Relaxed crystal structures

CdGa6Te10 (C2), relaxed in r2SCAN+rVV10:
{"group": "C2", "cell": {"a": 13.453, "b": 6.026, "c": 13.216, "beta": 90.93}, "sites": [["Cd", "2a", 0, 0.0011, 0], ["Ga", "4c", 0.0971, 0.0054, 0.6972], ["Ga", "4c", 0.1961, 0.0113, 0.3992], ["Ga", "4c", 0.2022, 0.5029, 0.8985], ["Te", "4c", 0.043, 0.7188, 0.8368], ["Te", "4c", 0.0509, 0.2627, 0.3447], ["Te", "4c", 0.1426, 0.7342, 0.5446], ["Te", "4c", 0.1532, 0.2884, 0.0642], ["Te", "4c", 0.24, 0.7338, 0.2496]]}
